Relaxed structures from a DFT study of these cases:
- Fe on In's site with added H near the interface of amorphous Al2O3 on bixbyite In2O3(001)
- Fe on In's site near the interface of amorphous Al2O3 on bixbyite In2O3(001)

They can include metastable forms and reference structures, such as a clean host or a free molecule. Learned potentials proposed many of the starting structures, and made any amorphous part.

A periodic cell (Al44FeIn47O138, net moment 1 μB), relaxed in r2SCAN:
230
Lattice="10.1571 0 0 0 10.1571 0 0 0 26.5713" pbc="T T T"
O 6.48 4.027 0.133
O 1.96 4.52 0.264
O 3.88 9.483 0.348
In 2.678 7.777 0.949
In 7.876 2.7 1.124
In 0.086 4.966 1.085
In 7.604 7.763 1.142
In 0.214 9.84 1.067
In 2.709 2.795 1.237
In 5.291 0.581 1.255
In 5.351 5.441 1.26
O 9.318 1.249 2.105
O 1.201 6.445 2.143
O 6.313 9.104 2.14
O 4.203 4.042 2.238
O 4.01 6.801 2.335
O 1.722 9.179 2.415
O 8.741 4.141 2.489
O 6.798 6.346 2.53
O 9.077 8.665 2.471
O 3.664 1.348 2.553
O 6.507 1.747 2.635
O 1.372 3.641 2.683
In 7.832 0.129 3.337
In 2.661 5.252 3.323
In 9.982 2.679 3.695
In 0.486 7.771 3.658
In 5.527 7.766 3.678
In 4.92 2.688 3.777
In 2.666 0.164 4.001
In 7.795 5.231 4.072
O 1.354 1.713 4.848
O 6.448 3.684 4.849
O 9.113 6.818 4.817
O 4.011 8.732 4.761
O 8.751 1.274 4.891
O 3.664 4.148 4.922
O 1.736 6.364 4.884
O 6.801 9.194 4.865
O 1.255 9.12 5.219
O 4.104 1.342 5.289
O 9.214 4.038 5.271
O 6.329 6.444 5.252
In 2.693 2.713 6.245
In 0.167 5.591 6.231
In 2.683 7.783 6.223
In 7.768 7.785 6.23
In 5.238 9.972 6.219
In 0.164 0.506 6.253
In 7.785 2.699 6.251
In 5.231 4.906 6.268
O 6.349 1.361 7.198
O 1.272 4.053 7.224
O 4.104 6.446 7.209
O 9.196 9.126 7.204
O 3.652 9.211 7.548
O 1.72 1.298 7.602
O 6.824 4.126 7.588
O 8.743 6.358 7.582
O 1.347 6.825 7.648
O 6.421 8.753 7.637
O 9.118 1.753 7.691
O 4.029 3.674 7.701
In 7.767 0.158 8.431
In 2.668 5.252 8.459
In 0.502 2.734 8.806
In 5.584 2.701 8.794
In 9.959 7.745 8.794
In 4.884 7.795 8.765
In 2.681 0.161 9.111
In 7.812 5.227 9.139
O 6.448 6.814 9.846
O 4.014 1.737 9.929
O 1.326 8.754 9.887
O 6.815 1.284 9.964
O 9.214 3.717 10.019
O 1.63 4.229 10.039
O 3.66 6.379 9.959
O 8.725 9.158 9.954
O 6.388 4.056 10.322
O 4.081 9.143 10.324
O 1.248 1.351 10.357
O 9.27 6.317 10.394
In 5.187 0.53 11.334
In 2.65 2.697 11.32
In 7.806 2.733 11.316
Fe 0.114 4.867 11.29
In 5.243 5.596 11.281
In 2.652 7.778 11.279
In 7.748 7.753 11.309
In 0.117 9.982 11.32
O 4.121 4.022 12.145
O 6.279 9.124 12.229
O 1.13 6.316 12.258
O 9.169 1.368 12.389
O 6.416 1.825 12.644
O 1.258 3.68 12.615
O 8.833 4.231 12.569
O 6.767 6.361 12.613
O 3.982 6.853 12.68
O 9.093 8.756 12.658
O 1.671 9.124 12.659
O 3.589 1.299 12.833
In 2.663 5.241 13.318
In 7.66 0.12 13.436
In 0.396 7.665 13.784
In 4.891 2.732 13.853
In 9.995 2.756 13.883
In 5.48 7.739 13.926
In 7.866 5.311 14.127
In 2.536 0.043 14.27
O 3.727 4.219 14.768
O 8.892 6.979 14.871
O 6.949 8.954 14.886
O 4.133 9.03 14.998
O 1.046 1.419 15.052
O 6.698 3.574 15.065
O 8.659 1.119 15.197
O 5.777 1.24 15.2
O 6.068 6.139 15.241
O 2.065 6.295 15.193
O 9.314 4.154 15.319
O 1.074 8.898 15.425
Al 7.233 2.001 15.772
Al 7.983 8.075 15.946
Al 4.758 0.128 16.083
Al 10.112 0.176 16.074
Al 3.02 4.932 16.243
O 3.32 1.154 16.254
Al 6.026 4.744 16.252
O 1.568 3.873 16.403
Al 1.643 7.321 16.633
Al 1.897 2.091 16.704
Al 0.024 4.777 16.708
O 9.118 9.066 16.921
O 4.608 4.091 17.081
O 0.091 6.509 17.189
O 7.456 4.873 17.384
O 7.05 7.595 17.352
O 0.614 1.08 17.512
O 7.282 2.062 17.541
O 2.836 6.133 17.59
O 5.561 9.889 17.578
O 1.451 8.508 18.007
O 9.748 3.936 18.306
O 2.438 2.777 18.447
Al 7.987 3.465 18.407
Al 7.587 6.317 18.398
Al 9.854 8.137 18.353
Al 4.159 3.201 18.532
Al 5.845 8.291 18.57
Al 6.5 0.81 18.703
O 4.13 7.985 18.96
Al 0.751 0.706 19.253
Al 1.085 3.589 19.334
Al 2.59 8.716 19.334
O 5.003 1.817 19.364
Al 3.339 6.217 19.361
O 6.207 6.596 19.398
O 8.896 6.952 19.446
O 4.277 4.569 19.63
O 6.809 9.406 19.593
O 9.734 9.538 19.601
O 2.453 0.268 19.748
O 6.923 3.914 19.712
O 7.712 1.45 20.022
O 0.298 2.192 20.155
O 1.872 4.882 20.232
O 2.096 7.324 20.281
Al 5.936 5.32 20.59
Al 8.23 9.836 20.65
Al 3.929 1.018 20.759
Al 6.485 2.57 20.904
O 4.283 6.263 21.205
Al 8.564 6.785 21.25
Al 3.684 4.249 21.401
O 3.097 2.482 21.497
Al 9.263 2.272 21.55
Al 1.659 6.171 21.624
O 5.536 1.228 21.724
O 7.304 5.679 21.733
O 5.441 3.948 21.776
O 7.897 8.374 21.794
O 3.739 9.502 21.765
O 9.169 0.542 22.008
O 10.051 6.121 21.996
O 7.756 2.952 22.094
Al 3.991 7.722 22.185
O 0.148 3.392 22.493
O 2.49 4.682 22.675
Al 1.829 2.865 22.806
O 1.495 0.98 22.941
O 2.398 7.358 22.851
Al 6.94 4.243 23.077
Al 2.939 0.004 23.197
Al 6.946 8.3 23.339
Al 0.004 0.088 23.393
Al 9.963 4.958 23.396
Al 5.736 1.196 23.469
O 5.222 7.743 23.482
O 0.115 8.585 23.953
O 6.905 10.03 23.978
O 4.114 0.932 24.118
O 6.171 2.738 24.161
O 8.437 4.677 24.164
O 6.129 5.396 24.168
O 7.954 7.386 24.436
Al 1.762 7.713 24.532
O 1.658 3.163 24.591
O 0.859 5.883 24.558
O 2.507 9.358 24.654
O 9.495 1.067 24.777
Al 4.835 6.365 24.887
Al 2.33 4.878 25.149
O 4.112 4.591 25.299
Al 7.497 5.804 25.257
Al 7.929 0.363 25.375
O 3.139 6.818 25.444
Al 9.456 7.783 25.394
Al 0.474 2.262 25.571
Al 5.276 3.279 25.574
Al 3.238 0.481 25.747
O 6.027 6.74 26.289
O 0.885 8.084 26.325
O 8.617 9.158 26.309
O 4.228 2.016 26.434
O 1.6 1.181 26.525
O 6.951 1.179 26.525
O 8.797 6.348 26.543
O 9.595 3.231 26.563

A periodic cell (Al44FeIn47O138, charge +1), relaxed in r2SCAN:
230
Lattice="10.1571 0 0 0 10.1571 0 0 0 26.5713" pbc="T T T"
O 9.599 3.234 0
O 6.477 4.024 0.142
O 1.965 4.534 0.28
O 3.877 9.489 0.353
In 2.679 7.783 0.946
In 7.876 2.702 1.123
In 0.082 4.975 1.081
In 7.599 7.766 1.136
In 0.213 9.844 1.063
In 2.707 2.797 1.235
In 5.292 0.586 1.251
In 5.346 5.441 1.258
O 9.317 1.25 2.113
O 6.31 9.107 2.143
O 1.193 6.445 2.154
O 4.199 4.048 2.252
O 4.004 6.803 2.339
O 1.716 9.181 2.422
O 8.742 4.142 2.5
O 6.793 6.348 2.535
O 9.07 8.665 2.477
O 3.663 1.351 2.559
O 6.504 1.75 2.642
O 1.376 3.636 2.693
In 7.827 0.13 3.329
In 2.654 5.253 3.318
In 9.977 2.682 3.689
In 0.477 7.774 3.654
In 5.521 7.768 3.667
In 4.914 2.688 3.775
In 2.657 0.17 3.995
In 7.79 5.231 4.069
O 9.11 6.815 4.836
O 4.008 8.737 4.762
O 8.742 1.276 4.895
O 1.345 1.721 4.864
O 6.438 3.688 4.854
O 3.65 4.149 4.943
O 1.729 6.357 4.897
O 6.796 9.198 4.87
O 1.249 9.121 5.224
O 4.093 1.348 5.301
O 9.211 4.036 5.292
O 6.322 6.446 5.259
In 0.151 0.508 6.239
In 7.769 2.694 6.241
In 0.161 5.59 6.233
In 2.682 7.787 6.208
In 7.757 7.785 6.221
In 5.229 9.971 6.207
In 2.685 2.714 6.252
In 5.218 4.909 6.261
O 6.331 1.359 7.206
O 4.095 6.448 7.217
O 9.187 9.132 7.202
O 1.263 4.061 7.29
O 1.701 1.303 7.614
O 6.802 4.122 7.589
O 8.745 6.373 7.619
O 6.416 8.746 7.64
O 3.648 9.209 7.551
O 9.092 1.746 7.699
O 3.999 3.683 7.737
O 1.344 6.831 7.653
In 7.75 0.147 8.423
In 2.652 5.271 8.455
In 0.467 2.712 8.805
In 5.568 2.694 8.79
In 4.883 7.79 8.756
In 9.966 7.776 8.763
In 2.681 0.162 9.101
In 7.792 5.216 9.127
O 3.996 1.737 9.942
O 6.453 6.808 9.862
O 1.322 8.759 9.89
O 6.806 1.266 9.965
O 9.202 3.73 10.007
O 3.645 6.353 9.961
O 8.718 9.122 9.953
O 1.494 4.292 10.154
O 6.385 4.041 10.324
O 4.083 9.134 10.319
O 1.236 1.361 10.364
O 9.316 6.239 10.436
In 5.182 0.526 11.338
In 7.808 2.712 11.289
Fe 0.105 4.9 11.274
In 5.24 5.574 11.282
In 2.662 7.781 11.274
In 7.721 7.771 11.326
In 0.117 9.973 11.326
In 2.64 2.666 11.358
O 4.104 4.01 12.136
O 1.111 6.294 12.229
O 6.268 9.119 12.243
O 9.168 1.38 12.388
O 8.939 4.285 12.463
O 6.422 1.834 12.636
O 1.243 3.692 12.61
O 6.793 6.322 12.602
O 3.993 6.844 12.669
O 9.091 8.757 12.656
O 1.674 9.105 12.66
O 3.589 1.287 12.839
In 2.661 5.242 13.315
In 7.651 0.125 13.452
In 0.404 7.658 13.794
In 4.894 2.725 13.863
In 10.023 2.726 13.893
In 5.476 7.729 13.946
In 7.881 5.315 14.127
In 2.541 0.024 14.286
O 3.729 4.219 14.755
O 8.893 6.983 14.858
O 6.955 8.943 14.885
O 1.056 1.405 15.048
O 6.712 3.572 15.049
O 4.141 9.02 15.002
O 8.669 1.125 15.19
O 5.79 1.228 15.183
O 6.078 6.124 15.225
O 2.052 6.302 15.166
O 9.325 4.167 15.262
O 1.075 8.899 15.422
Al 7.238 1.997 15.773
Al 7.991 8.072 15.953
Al 4.769 0.123 16.084
Al 10.121 0.168 16.083
O 3.33 1.153 16.232
Al 3.022 4.915 16.239
Al 6.039 4.738 16.255
O 1.561 3.861 16.367
Al 1.641 7.303 16.638
Al 1.909 2.087 16.71
Al 0.018 4.767 16.692
O 9.121 9.064 16.922
O 4.614 4.082 17.068
O 0.084 6.495 17.168
O 7.054 7.58 17.346
O 7.474 4.863 17.373
O 0.626 1.074 17.511
O 7.278 2.061 17.533
O 2.829 6.119 17.573
O 5.572 9.884 17.572
O 1.45 8.494 18.003
O 9.753 3.918 18.281
O 2.444 2.789 18.427
Al 7.993 3.45 18.415
Al 7.597 6.307 18.4
Al 9.856 8.141 18.365
Al 4.168 3.203 18.534
Al 5.85 8.281 18.572
Al 6.499 0.807 18.706
O 4.13 7.974 18.939
Al 0.755 0.709 19.26
Al 1.088 3.594 19.327
Al 2.597 8.716 19.328
O 5.002 1.813 19.355
Al 3.326 6.209 19.359
O 6.216 6.596 19.395
O 8.906 6.95 19.444
O 4.279 4.571 19.626
O 6.812 9.404 19.592
O 9.736 9.542 19.599
O 2.459 0.27 19.739
O 6.927 3.922 19.707
O 7.713 1.458 20.007
O 0.303 2.2 20.151
O 1.87 4.898 20.207
O 2.101 7.331 20.28
Al 5.941 5.33 20.596
Al 8.232 9.841 20.652
Al 3.936 1.018 20.761
Al 6.495 2.577 20.905
O 4.29 6.266 21.202
Al 8.571 6.789 21.254
Al 3.699 4.249 21.403
O 3.103 2.486 21.492
Al 9.278 2.28 21.56
Al 1.665 6.175 21.623
O 5.545 1.233 21.72
O 7.31 5.685 21.735
O 5.452 3.951 21.775
O 7.903 8.379 21.793
O 3.744 9.507 21.762
O 9.175 0.549 22.005
O 10.058 6.125 21.998
O 7.768 2.958 22.091
Al 3.997 7.725 22.185
O 0.159 3.399 22.497
O 2.493 4.687 22.659
Al 1.839 2.872 22.81
O 1.5 0.987 22.943
O 2.405 7.362 22.851
Al 6.949 4.246 23.08
Al 2.944 0.008 23.196
Al 6.951 8.305 23.339
Al 0.009 0.093 23.394
Al 9.972 4.964 23.4
Al 5.74 1.2 23.468
O 5.227 7.745 23.483
O 0.12 8.59 23.955
O 6.909 10.034 23.977
O 4.118 0.939 24.117
O 6.177 2.741 24.161
O 8.446 4.681 24.166
O 6.134 5.397 24.173
O 7.959 7.391 24.438
Al 1.767 7.718 24.529
O 1.664 3.176 24.597
O 0.866 5.891 24.563
O 2.512 9.362 24.654
O 9.497 1.073 24.777
Al 4.841 6.372 24.887
Al 2.334 4.89 25.165
O 4.116 4.598 25.306
Al 7.505 5.81 25.255
Al 7.932 0.367 25.374
O 3.143 6.824 25.448
Al 9.461 7.789 25.395
Al 0.476 2.269 25.569
Al 5.278 3.282 25.573
Al 3.24 0.486 25.746
O 6.031 6.744 26.294
O 0.887 8.091 26.332
O 8.62 9.163 26.312
O 4.229 2.021 26.437
O 1.6 1.187 26.527
O 6.954 1.18 26.529
O 8.8 6.351 26.546

A periodic cell (Al44FeIn47O138, charge +2, net moment 1 μB), relaxed in r2SCAN:
230
Lattice="10.1571 0 0 0 10.1571 0 0 0 26.5713" pbc="T T T"
O 9.669 3.209 -0.001
O 6.699 4.12 0.066
O 2.12 4.543 0.162
O 3.899 9.354 0.327
In 0.188 4.95 1.005
In 2.633 7.729 0.979
In 0.216 9.799 1.073
In 7.957 2.713 1.176
In 2.758 2.773 1.182
In 5.306 5.405 1.172
In 7.625 7.718 1.179
In 5.265 0.504 1.3
O 9.328 1.227 2.099
O 1.214 6.41 2.132
O 6.336 9.079 2.148
O 4.261 3.983 2.213
O 4.003 6.752 2.315
O 1.722 9.141 2.424
O 8.821 4.152 2.497
O 6.766 6.289 2.507
O 9.092 8.638 2.481
O 3.671 1.311 2.558
O 6.53 1.722 2.606
O 1.415 3.619 2.607
In 7.852 0.113 3.35
In 2.691 5.214 3.315
In 10.028 2.686 3.688
In 0.498 7.74 3.668
In 5.531 7.72 3.67
In 4.946 2.658 3.774
In 2.672 0.147 4.005
In 7.811 5.214 4.055
O 4.026 8.712 4.745
O 1.376 1.719 4.85
O 6.468 3.665 4.845
O 9.124 6.799 4.824
O 8.778 1.271 4.883
O 3.683 4.127 4.916
O 1.751 6.336 4.876
O 6.813 9.173 4.861
O 6.35 6.425 5.247
O 1.268 9.109 5.219
O 4.118 1.329 5.292
O 9.242 4.025 5.279
In 0.174 0.498 6.243
In 7.801 2.688 6.244
In 0.18 5.579 6.236
In 2.704 7.773 6.207
In 7.782 7.773 6.226
In 5.256 9.958 6.208
In 2.717 2.704 6.253
In 5.247 4.896 6.261
O 6.36 1.352 7.198
O 4.123 6.441 7.205
O 9.209 9.123 7.203
O 1.292 4.05 7.275
O 3.669 9.203 7.54
O 1.728 1.295 7.6
O 6.838 4.118 7.594
O 8.764 6.359 7.605
O 1.362 6.828 7.638
O 6.44 8.741 7.633
O 9.122 1.747 7.698
O 4.033 3.682 7.717
In 7.774 0.144 8.427
In 2.68 5.278 8.455
In 0.503 2.716 8.794
In 5.598 2.696 8.787
In 4.906 7.793 8.756
In 9.983 7.752 8.781
In 2.701 0.161 9.094
In 7.816 5.227 9.139
O 4.014 1.754 9.934
O 6.472 6.814 9.86
O 1.338 8.765 9.886
O 6.828 1.278 9.961
O 3.678 6.38 9.958
O 8.739 9.13 9.957
O 9.251 3.697 10.052
O 1.538 4.368 10.112
O 6.412 4.054 10.335
O 4.098 9.152 10.312
O 1.256 1.372 10.353
O 9.313 6.249 10.417
In 5.194 0.539 11.33
In 2.652 2.683 11.337
In 7.813 2.721 11.305
Fe 0.126 4.855 11.306
In 5.255 5.599 11.287
In 2.677 7.797 11.265
In 7.745 7.766 11.33
In 0.125 9.986 11.321
O 4.095 4.036 12.134
O 1.104 6.274 12.242
O 6.28 9.139 12.233
O 9.177 1.405 12.395
O 8.919 4.367 12.514
O 6.42 1.852 12.632
O 1.224 3.677 12.588
O 6.772 6.365 12.626
O 3.98 6.867 12.678
O 9.1 8.772 12.663
O 1.677 9.11 12.656
O 3.579 1.319 12.838
In 2.663 5.261 13.323
In 7.659 0.142 13.439
In 4.892 2.763 13.844
In 0.405 7.671 13.802
In 10 2.755 13.921
In 5.462 7.765 13.944
In 7.874 5.355 14.154
In 2.517 0.064 14.275
O 3.751 4.271 14.769
O 8.9 7.009 14.895
O 6.941 8.981 14.876
O 6.712 3.611 15.037
O 4.125 9.081 15.005
O 1.057 1.454 15.077
O 8.662 1.158 15.187
O 5.774 1.29 15.174
O 2.029 6.339 15.17
O 9.339 4.195 15.313
O 6.063 6.167 15.252
O 1.065 8.944 15.415
Al 7.233 2.037 15.768
Al 7.973 8.114 15.941
Al 4.742 0.203 16.07
Al 10.113 0.206 16.094
Al 6.013 4.752 16.244
O 3.316 1.216 16.299
Al 3.046 4.978 16.252
O 1.59 3.928 16.425
Al 1.667 7.366 16.634
Al 0.034 4.806 16.743
Al 1.885 2.142 16.755
O 9.098 9.098 16.918
O 4.604 4.111 17.104
O 0.134 6.536 17.227
O 7.028 7.634 17.34
O 7.463 4.888 17.358
O 0.582 1.13 17.533
O 7.288 2.118 17.53
O 2.981 6.255 17.539
O 5.614 9.979 17.519
O 1.408 8.579 17.967
Al 9.815 8.142 18.334
Al 7.994 3.499 18.428
O 9.762 3.982 18.362
Al 7.46 6.317 18.381
O 2.392 2.838 18.507
Al 5.849 8.42 18.482
Al 4.12 3.243 18.564
Al 6.499 0.876 18.69
O 4.15 8.203 18.925
O 5.956 6.532 19.243
Al 0.702 0.733 19.274
Al 3.718 6.415 19.269
Al 2.546 8.77 19.274
O 4.978 1.851 19.362
O 8.76 6.965 19.43
Al 1.064 3.603 19.464
O 6.803 9.441 19.569
O 9.711 9.534 19.615
O 6.884 3.971 19.698
O 4.169 4.605 19.676
O 2.402 0.294 19.756
O 7.681 1.49 19.995
O 2.141 7.258 20.09
O 0.248 2.197 20.213
O 1.787 4.727 20.633
Al 5.861 5.318 20.596
Al 8.203 9.888 20.642
Al 3.902 1.022 20.751
Al 6.47 2.594 20.889
O 4.335 6.355 21.181
Al 8.459 6.821 21.235
Al 1.5 6.323 21.435
O 3.06 2.435 21.521
Al 3.584 4.232 21.474
Al 9.286 2.313 21.647
O 5.532 1.221 21.703
O 7.174 5.764 21.748
O 5.4 3.945 21.766
O 7.867 8.423 21.787
O 3.701 9.497 21.752
O 9.115 0.573 22.037
O 9.948 6.156 21.956
O 7.758 3.033 22.055
Al 3.957 7.743 22.174
O 0.187 3.394 22.622
O 2.314 7.311 22.726
Al 1.883 2.8 22.923
O 1.454 0.925 22.969
Al 6.827 4.234 23.073
O 2.804 4.463 23.073
Al 2.907 10.133 23.19
Al 6.97 8.339 23.337
Al 10.113 0.057 23.401
Al 5.7 1.171 23.442
Al 9.877 4.98 23.386
O 5.222 7.83 23.469
O 0.059 8.545 23.949
O 6.892 10.04 23.998
O 4.095 0.877 24.125
O 6.175 2.71 24.121
O 8.314 4.709 24.126
O 5.911 5.343 24.253
O 0.851 5.815 24.498
O 7.865 7.336 24.457
Al 1.715 7.6 24.474
O 2.533 9.229 24.61
O 1.735 2.992 24.699
O 9.477 1.037 24.802
Al 2.47 4.775 24.944
Al 4.911 6.677 24.861
O 3.182 6.658 25.243
Al 7.895 0.398 25.393
Al 7.426 5.698 25.366
Al 9.391 7.766 25.394
Al 0.499 2.166 25.603
O 4.294 4.373 25.599
Al 3.236 0.364 25.742
Al 5.539 3.006 25.728
O 6.02 6.806 26.306
O 0.88 8.004 26.293
O 8.57 9.172 26.326
O 6.872 1.365 26.427
O 4.272 1.876 26.477
O 8.794 6.326 26.542
O 1.611 1.058 26.55

A periodic cell (Al44FeIn47O138, charge +2, net moment 1 μB), relaxed in r2SCAN:
230
Lattice="10.1571 0 0 0 10.1571 0 0 0 26.5713" pbc="T T T"
O 9.67 3.207 -0.001
O 6.7 4.119 0.065
O 2.122 4.542 0.161
O 3.901 9.351 0.324
In 0.189 4.949 1.002
In 2.635 7.726 0.977
In 0.218 9.796 1.072
In 7.958 2.711 1.175
In 2.759 2.77 1.18
In 5.308 5.404 1.17
In 7.627 7.716 1.178
In 5.267 0.501 1.298
O 9.33 1.224 2.098
O 1.215 6.409 2.13
O 6.338 9.077 2.148
O 4.264 3.979 2.208
O 4.006 6.75 2.313
O 1.725 9.138 2.423
O 8.825 4.15 2.495
O 6.77 6.287 2.508
O 9.094 8.634 2.482
O 3.675 1.308 2.556
O 6.535 1.719 2.604
O 1.418 3.618 2.604
In 2.695 5.212 3.31
In 7.855 0.11 3.35
In 10.033 2.683 3.686
In 0.503 7.738 3.669
In 5.536 7.716 3.67
In 4.952 2.656 3.77
In 2.679 0.141 4.003
In 7.816 5.21 4.055
O 4.032 8.707 4.744
O 1.382 1.713 4.842
O 6.475 3.66 4.844
O 9.131 6.796 4.835
O 8.785 1.267 4.884
O 3.691 4.125 4.908
O 1.758 6.335 4.871
O 6.819 9.169 4.862
O 6.359 6.421 5.25
O 1.275 9.105 5.221
O 4.127 1.323 5.287
O 9.245 4.022 5.275
In 0.184 0.497 6.242
In 2.725 2.7 6.242
In 7.811 2.684 6.243
In 0.191 5.573 6.232
In 2.712 7.766 6.207
In 7.786 7.769 6.23
In 5.263 9.954 6.208
In 5.255 4.89 6.257
O 6.372 1.346 7.197
O 1.304 4.045 7.247
O 4.132 6.434 7.204
O 9.215 9.122 7.201
O 3.676 9.198 7.538
O 1.738 1.291 7.594
O 6.851 4.113 7.591
O 8.777 6.353 7.626
O 1.372 6.819 7.636
O 6.446 8.737 7.637
O 9.133 1.749 7.705
O 4.048 3.672 7.704
In 7.782 0.143 8.431
In 2.693 5.262 8.452
In 0.524 2.719 8.79
In 5.606 2.688 8.781
In 4.91 7.789 8.756
In 9.998 7.758 8.771
In 2.705 0.156 9.092
In 7.813 5.223 9.141
O 4.023 1.748 9.925
O 6.489 6.811 9.86
O 1.341 8.761 9.881
O 6.837 1.277 9.965
O 3.686 6.378 9.956
O 8.742 9.11 9.954
O 9.268 3.699 10.077
O 1.588 4.293 10.071
O 1.261 1.357 10.349
O 6.412 4.056 10.326
O 4.1 9.147 10.312
O 9.357 6.229 10.45
In 5.187 0.539 11.332
In 2.655 2.696 11.312
In 7.8 2.724 11.325
Fe 0.111 4.836 11.289
In 5.256 5.599 11.289
In 2.673 7.794 11.264
In 7.732 7.777 11.339
In 0.126 9.983 11.322
O 4.092 4.042 12.138
O 1.103 6.295 12.234
O 6.27 9.139 12.235
O 9.17 1.387 12.394
O 1.182 3.703 12.539
O 8.863 4.296 12.541
O 6.402 1.843 12.637
O 6.768 6.368 12.625
O 3.979 6.868 12.678
O 9.094 8.768 12.662
O 1.673 9.112 12.653
O 3.561 1.33 12.831
In 2.656 5.272 13.314
In 7.653 0.141 13.441
In 4.877 2.761 13.848
In 0.398 7.67 13.8
In 9.975 2.767 13.913
In 5.453 7.765 13.949
In 7.866 5.345 14.153
In 2.505 0.073 14.27
O 3.71 4.254 14.763
O 8.89 7.005 14.892
O 6.934 8.979 14.876
O 6.696 3.609 15.042
O 4.112 9.083 15.003
O 1.043 1.469 15.067
O 8.649 1.158 15.187
O 5.76 1.288 15.178
O 6.044 6.16 15.248
O 2.025 6.343 15.167
O 9.327 4.192 15.329
O 1.053 8.951 15.409
Al 7.22 2.036 15.769
Al 7.97 8.113 15.94
Al 4.727 0.202 16.072
Al 10.101 0.212 16.088
Al 6.008 4.753 16.25
Al 3.034 4.98 16.249
O 3.3 1.217 16.295
O 1.577 3.935 16.434
Al 1.66 7.37 16.631
Al 1.873 2.148 16.749
Al 0.022 4.809 16.751
O 9.092 9.1 16.916
O 4.592 4.112 17.097
O 0.126 6.541 17.227
O 7.022 7.632 17.337
O 7.456 4.888 17.363
O 0.572 1.134 17.528
O 7.279 2.118 17.531
O 2.97 6.256 17.538
O 5.601 9.976 17.521
O 1.404 8.584 17.963
Al 9.812 8.146 18.332
Al 7.987 3.498 18.43
O 9.753 3.986 18.371
Al 7.46 6.32 18.381
O 2.384 2.837 18.507
Al 5.844 8.416 18.483
Al 4.112 3.244 18.56
Al 6.49 0.875 18.689
O 4.144 8.198 18.927
O 5.96 6.537 19.248
Al 0.699 0.736 19.269
Al 3.701 6.412 19.269
Al 2.542 8.771 19.272
O 4.97 1.852 19.36
O 8.759 6.968 19.431
Al 1.059 3.604 19.465
O 6.799 9.441 19.567
O 9.707 9.537 19.612
O 6.876 3.971 19.698
O 4.165 4.606 19.671
O 2.398 0.296 19.753
O 7.674 1.491 19.993
O 2.13 7.261 20.088
O 0.244 2.197 20.212
O 1.784 4.73 20.632
Al 5.856 5.319 20.594
Al 8.199 9.89 20.639
Al 3.897 1.025 20.748
Al 6.465 2.595 20.888
O 4.325 6.354 21.179
Al 8.455 6.822 21.233
Al 1.494 6.325 21.434
O 3.055 2.437 21.518
Al 3.581 4.235 21.472
Al 9.283 2.313 21.646
O 5.528 1.222 21.701
O 7.17 5.765 21.748
O 3.698 9.497 21.749
O 5.395 3.946 21.765
O 7.864 8.424 21.785
O 9.111 0.573 22.036
O 9.943 6.156 21.956
O 7.754 3.034 22.053
Al 3.953 7.743 22.172
O 0.185 3.394 22.621
O 2.311 7.311 22.725
Al 1.88 2.8 22.922
O 1.452 0.924 22.968
Al 6.825 4.235 23.071
O 2.8 4.463 23.072
Al 2.905 10.132 23.189
Al 6.967 8.339 23.336
Al 10.111 0.056 23.398
Al 5.698 1.171 23.439
Al 9.875 4.98 23.386
O 5.219 7.829 23.467
O 0.057 8.545 23.948
O 6.89 10.04 23.997
O 4.093 0.876 24.123
O 6.173 2.709 24.118
O 8.312 4.709 24.125
O 5.91 5.343 24.253
O 0.849 5.815 24.498
O 7.864 7.336 24.455
Al 1.713 7.599 24.473
O 2.533 9.227 24.608
O 1.734 2.991 24.698
O 9.476 1.036 24.8
Al 2.469 4.774 24.942
Al 4.91 6.677 24.86
O 3.181 6.657 25.242
Al 7.894 0.397 25.391
Al 7.425 5.698 25.364
Al 9.39 7.766 25.392
Al 0.499 2.163 25.602
O 4.294 4.371 25.596
Al 3.237 0.363 25.741
Al 5.54 3.003 25.727
O 6.02 6.805 26.306
O 0.879 8.004 26.292
O 8.569 9.172 26.326
O 6.871 1.365 26.425
O 1.611 1.056 26.549
O 4.273 1.873 26.475
O 8.794 6.325 26.54
